Relaxed structures from a DFT study of a free-standing 1.15 nm thick (111) film of Ta (Im-3m); 12 atomic layers

They can include metastable forms, forms that only their symmetry keeps from distorting, and reference structures, such as a clean host or a free molecule. Many lattices were held, and may come from another functional.

A film (12 Ta atoms), relaxed in PBEsol:
12
Lattice="4.6793 0 0 2.3396 4.0524 0 0 0 25.5" pbc="T T F"
Ta 4.679 2.702 7.919
Ta 2.34 1.351 8.599
Ta 0 0 9.362
Ta 4.679 2.702 10.486
Ta 2.34 1.351 11.353
Ta 0 0 12.261
Ta 4.679 2.702 13.239
Ta 2.34 1.351 14.147
Ta 0 0 15.014
Ta 4.679 2.702 16.138
Ta 2.34 1.351 16.901
Ta 0 0 17.581

A film (12 Ta atoms), relaxed in r2SCAN:
12
Lattice="4.6793 0 0 2.3396 4.0524 0 0 0 25.5" pbc="T T F"
Ta 4.679 2.702 7.806
Ta 2.34 1.351 8.518
Ta 0 0 9.305
Ta 4.679 2.702 10.427
Ta 2.34 1.351 11.329
Ta 0 0 12.252
Ta 4.679 2.702 13.248
Ta 2.34 1.351 14.171
Ta 0 0 15.073
Ta 4.679 2.702 16.195
Ta 2.34 1.351 16.982
Ta 0 0 17.694
